Relaxed crystal structures

VNi2B4 (Immm), relaxed in r2SCAN:
{"group": "Immm", "cell": {"a": 3.006, "b": 12.367, "c": 2.965}, "sites": [["V", "2c", 0.5, 0.5, 0], ["Ni", "4g", 0, 0.1872, 0], ["B", "4g", 0, 0.3564, 0], ["B", "4h", 0, 0.4301, 0.5]]}

Cr2Ni3B6 (Amm2), relaxed in r2SCAN:
{"group": "Amm2", "cell": {"a": 2.975, "b": 2.949, "c": 19.902}, "sites": [["Cr", "2a", 0, 0, 0.5], ["Cr", "2a", 0, 0, 0.882], ["Ni", "2a", 0, 0, 0.119], ["Ni", "2b", 0.5, 0, 0.6939], ["Ni", "2b", 0.5, 0, 0.3], ["B", "2b", 0.5, 0, 0.0439], ["B", "2b", 0.5, 0, 0.9583], ["B", "2b", 0.5, 0, 0.5899], ["B", "2b", 0.5, 0, 0.4099], ["B", "2a", 0, 0, 0.2234], ["B", "2a", 0, 0, 0.7741]]}

V3Ni5B12 (Pm), relaxed in r2SCAN:
{"group": "Pm", "cell": {"a": 6.007, "b": 2.97, "c": 8.915, "beta": 99.68}, "sites": [["Ni", "1b", 0.038, 0.5, 0.152], ["V", "1b", 0.5459, 0.5, 0.1755], ["V", "1a", 0.9711, 0, 0.8775], ["V", "1a", 0.4726, 0, 0.885], ["Ni", "1a", 0.1118, 0, 0.4394], ["Ni", "1a", 0.6121, 0, 0.4442], ["Ni", "1b", 0.9096, 0.5, 0.6182], ["Ni", "1b", 0.4028, 0.5, 0.6187], ["B", "1a", 0.2733, 0, 0.0781], ["B", "1a", 0.7682, 0, 0.0772], ["B", "1b", 0.247, 0.5, 0.9795], ["B", "1b", 0.7448, 0.5, 0.9782], ["B", "1a", 0.324, 0, 0.2766], ["B", "1a", 0.8174, 0, 0.2765], ["B", "1b", 0.3443, 0.5, 0.3784], ["B", "1b", 0.8482, 0.5, 0.3782], ["B", "1b", 0.1972, 0.5, 0.7831], ["B", "1b", 0.6968, 0.5, 0.781], ["B", "1a", 0.171, 0, 0.6787], ["B", "1a", 0.671, 0, 0.6773]]}

CrNi2B4 (P42/mmc), relaxed in r2SCAN:
{"group": "P4_2/mmc", "cell": {"a": 2.964, "c": 12.497}, "sites": [["Cr", "2a", 0, 0, 0], ["Ni", "4i", 0, 0.5, 0.311], ["B", "4i", 0, 0.5, 0.144], ["B", "4h", 0.5, 0.5, 0.069]]}
